Relaxed crystal structures

Cs2Pt3Ge4 (Ibam), relaxed in r2SCAN+rVV10:
{"group": "Ibam", "cell": {"a": 5.637, "b": 12.26, "c": 13.848}, "sites": [["Cs", "8j", 0.287, 0.3689, 0], ["Pt", "4a", 0, 0, 0.25], ["Pt", "8g", 0, 0.2331, 0.25], ["Ge", "16k", 0.3033, 0.1106, 0.1734]]}

Cs2Pt3Ge2Si2 (I222), relaxed in r2SCAN+rVV10:
{"group": "I222", "cell": {"a": 5.6, "b": 12.101, "c": 13.903}, "sites": [["Cs", "8k", 0.2846, 0.3692, 0.7484], ["Pt", "2a", 0, 0, 0], ["Pt", "2c", 0, 0, 0.5], ["Pt", "4g", 0, 0.2311, 0], ["Pt", "4h", 0.5, 0.7384, 0], ["Si", "8k", 0.2984, 0.1107, 0.93], ["Ge", "8k", 0.3047, 0.11, 0.5774]]}

Cs2Pt3Si4 (Ibam), no spin, relaxed in r2SCAN+rVV10:
{"group": "Ibam", "cell": {"a": 5.559, "b": 11.922, "c": 13.947}, "sites": [["Cs", "8j", 0.2841, 0.3691, 0], ["Pt", "4a", 0, 0, 0.25], ["Pt", "8g", 0, 0.2356, 0.25], ["Si", "16k", 0.302, 0.1096, 0.1794]]}

LaCoGe (P4/nmm), relaxed in r2SCAN+rVV10:
{"group": "P4/nmm", "origin": 2, "cell": {"a": 4.237, "c": 6.876}, "sites": [["La", "2c", 0.25, 0.25, 0.6925], ["Co", "2a", 0.75, 0.25, 0], ["Ge", "2c", 0.25, 0.25, 0.1805]]}

LaIrGe (P4/nmm), no spin, relaxed in r2SCAN+rVV10:
{"group": "P4/nmm", "origin": 2, "cell": {"a": 4.19, "c": 7.434}, "sites": [["La", "2c", 0.25, 0.25, 0.6852], ["Ir", "2a", 0.75, 0.25, 0], ["Ge", "2c", 0.25, 0.25, 0.1934]]}

LaRhGe (P4/nmm), relaxed in r2SCAN+rVV10:
{"group": "P4/nmm", "origin": 2, "cell": {"a": 4.214, "c": 7.307}, "sites": [["La", "2c", 0.25, 0.25, 0.6849], ["Rh", "2a", 0.75, 0.25, 0], ["Ge", "2c", 0.25, 0.25, 0.1933]]}

LaRhGe (Pmmn), relaxed in r2SCAN+rVV10:
{"group": "Pmmn", "origin": 2, "cell": {"a": 4.327, "b": 4.193, "c": 14.328}, "sites": [["La", "2a", 0.25, 0.25, 0.8162], ["La", "2b", 0.25, 0.75, 0.4094], ["Rh", "2b", 0.25, 0.75, -0.0003], ["Rh", "2a", 0.25, 0.25, 0.2603], ["Ge", "2a", 0.25, 0.25, 0.0888], ["Ge", "2b", 0.25, 0.75, 0.6416]]}

CsIr3Ge5 (P6/mmm), relaxed in r2SCAN+rVV10:
{"group": "P6/mmm", "cell": {"a": 5.38, "c": 8.369}, "sites": [["Cs", "1a", 0, 0, 0], ["Ir", "3g", 0.5, 0, 0.5], ["Ge", "1b", 0, 0, 0.5], ["Ge", "4h", "1/3", "2/3", 0.2595]]}

LaRhGe (Pmmn), relaxed in r2SCAN+rVV10:
{"group": "Pmmn", "origin": 2, "cell": {"a": 4.305, "b": 4.212, "c": 21.435}, "sites": [["La", "2a", 0.25, 0.25, 0.0587], ["La", "2a", 0.25, 0.25, 0.713], ["La", "2b", 0.25, 0.75, 0.4403], ["Rh", "2b", 0.25, 0.75, 0.1653], ["Rh", "2b", 0.25, 0.75, 0.8344], ["Rh", "2a", 0.25, 0.25, 0.3428], ["Ge", "2a", 0.25, 0.25, 0.8964], ["Ge", "2a", 0.25, 0.25, 0.2285], ["Ge", "2b", 0.25, 0.75, 0.5944]]}

La2RuPdGe2 (Pmmn), no spin, relaxed in r2SCAN+rVV10:
{"group": "Pmmn", "origin": 2, "cell": {"a": 4.38, "b": 4.319, "c": 14.059}, "sites": [["La", "2a", 0.25, 0.25, 0.8291], ["La", "2b", 0.25, 0.75, 0.4112], ["Ru", "2b", 0.25, 0.75, 0.0003], ["Pd", "2a", 0.25, 0.25, 0.2591], ["Ge", "2a", 0.25, 0.25, 0.0816], ["Ge", "2b", 0.25, 0.75, 0.6406]]}

La3Rh3Ge2Si (Pmmn), no spin, relaxed in r2SCAN+rVV10:
{"group": "Pmmn", "origin": 2, "cell": {"a": 4.255, "b": 4.189, "c": 21.412}, "sites": [["La", "2a", 0.25, 0.25, 0.0572], ["La", "2a", 0.25, 0.25, 0.7121], ["La", "2b", 0.25, 0.75, 0.4402], ["Rh", "2b", 0.25, 0.75, 0.1685], ["Rh", "2b", 0.25, 0.75, 0.8313], ["Rh", "2a", 0.25, 0.25, 0.3367], ["Ge", "2a", 0.25, 0.25, 0.8949], ["Si", "2a", 0.25, 0.25, 0.2261], ["Ge", "2b", 0.25, 0.75, 0.5948]]}

LaRhGe (Pmmn), no spin, relaxed in r2SCAN+rVV10:
{"group": "Pmmn", "origin": 2, "cell": {"a": 4.291, "b": 4.197, "c": 21.695}, "sites": [["La", "2a", 0.25, 0.25, 0.8784], ["La", "2b", 0.25, 0.75, 0.2704], ["La", "2b", 0.25, 0.75, 0.6063], ["Rh", "2b", 0.25, 0.75, 0.0001], ["Rh", "2a", 0.25, 0.25, 0.1725], ["Rh", "2a", 0.25, 0.25, 0.5005], ["Ge", "2a", 0.25, 0.25, 0.0589], ["Ge", "2b", 0.25, 0.75, 0.761], ["Ge", "2b", 0.25, 0.75, 0.4361]]}

LaRhGe (Pmmn), relaxed in r2SCAN+rVV10:
{"group": "Pmmn", "origin": 2, "cell": {"a": 4.291, "b": 4.197, "c": 21.695}, "sites": [["La", "2a", 0.25, 0.25, 0.8784], ["La", "2b", 0.25, 0.75, 0.2704], ["La", "2b", 0.25, 0.75, 0.6063], ["Rh", "2b", 0.25, 0.75, 0.0001], ["Rh", "2a", 0.25, 0.25, 0.1725], ["Rh", "2a", 0.25, 0.25, 0.5005], ["Ge", "2a", 0.25, 0.25, 0.0589], ["Ge", "2b", 0.25, 0.75, 0.761], ["Ge", "2b", 0.25, 0.75, 0.4361]]}
